Relaxed structures: Ge0.9375Sn0.0625/Si0.375Ge0.625 on Si0.5Ge0.5(001)

Each layer is strained to the substrate's lattice, and an alloy is one quasirandom cell.

A superlattice of the two layers (Ge74Si20Sn2), relaxed in r2SCAN:
96
Lattice="7.8362 0 0 0 7.8362 0 0 0 34.2241" pbc="T T T"
Ge 7.815 3.92 0.731
Ge 3.936 3.952 0.706
Ge 3.918 7.799 0.74
Ge 7.833 7.831 0.767
Ge 1.966 3.921 2.126
Ge 5.866 3.936 2.191
Ge 1.966 7.83 2.195
Ge 5.867 7.816 2.2
Ge 1.977 1.99 3.585
Ge 5.857 1.961 3.616
Ge 1.956 5.843 3.608
Ge 5.875 5.873 3.665
Ge 0.015 1.982 5.008
Ge 3.9 1.98 5.072
Ge 0.02 5.851 5.08
Ge 3.892 5.851 5.082
Ge 0.078 0.031 6.429
Ge 3.828 0 6.473
Ge -0.001 3.882 6.525
Ge 3.917 3.913 6.568
Ge 1.933 0.029 7.974
Sn 5.891 0.019 7.997
Ge 1.938 3.895 7.993
Ge 5.896 3.885 8.005
Ge 1.876 5.883 9.381
Ge 1.956 1.961 9.483
Ge 5.974 5.78 9.482
Ge 5.871 2.041 9.58
Ge 0.021 1.979 10.972
Ge 3.89 1.985 10.987
Ge 0.033 5.857 10.959
Sn 3.898 5.862 10.965
Ge 0.004 0.001 12.395
Ge 0.036 3.919 12.44
Ge 3.919 0.089 12.487
Ge 3.887 3.839 12.533
Ge 1.939 0.018 13.886
Ge 5.902 0.025 13.881
Ge 5.901 3.898 13.886
Ge 1.937 3.902 13.954
Ge 1.959 5.899 15.341
Ge 5.88 5.882 15.298
Ge 1.93 1.939 15.373
Ge 5.911 1.96 15.355
Ge 3.923 1.949 16.774
Ge 7.835 1.95 16.838
Ge 3.937 5.89 16.766
Ge 7.821 5.89 16.771
Si 3.924 3.922 18.136
Si 7.835 3.939 18.162
Si 3.95 7.835 18.173
Si 7.809 7.818 18.2
Si 5.872 0.013 19.547
Ge 5.872 3.905 19.533
Ge 1.969 3.958 19.525
Ge 1.969 7.8 19.544
Si 5.878 1.938 20.908
Ge 1.959 1.969 20.933
Si 1.99 5.87 20.967
Ge 5.849 5.901 20.954
Ge 3.953 1.961 22.322
Ge 7.802 1.963 22.332
Ge 0.028 5.874 22.346
Si 3.895 5.874 22.344
Ge 3.913 7.816 23.735
Ge 0.007 0.005 23.772
Ge 3.944 3.938 23.755
Ge 7.811 3.913 23.794
Ge 1.973 0.03 25.203
Ge 1.973 3.89 25.202
Si 5.864 3.925 25.178
Ge 5.865 7.829 25.178
Si 1.99 1.958 26.613
Ge 5.847 1.987 26.583
Ge 5.849 5.848 26.59
Ge 1.985 5.88 26.619
Ge 0.024 1.962 27.994
Si 3.897 1.962 27.99
Si 3.929 5.875 28.014
Ge 7.823 5.875 28.019
Si 3.943 0.006 29.338
Si 3.914 3.914 29.332
Si 7.811 0.003 29.388
Si 0.005 3.916 29.383
Si 5.864 0.028 30.722
Ge 1.972 3.947 30.747
Ge 5.864 3.888 30.733
Ge 1.972 7.807 30.729
Si 5.868 1.926 32.116
Ge 1.965 1.953 32.147
Ge 5.846 5.91 32.121
Si 1.989 5.883 32.159
Ge 3.954 1.946 33.544
Ge 7.797 1.945 33.533
Ge 0.016 5.887 33.525
Si 3.903 5.887 33.528
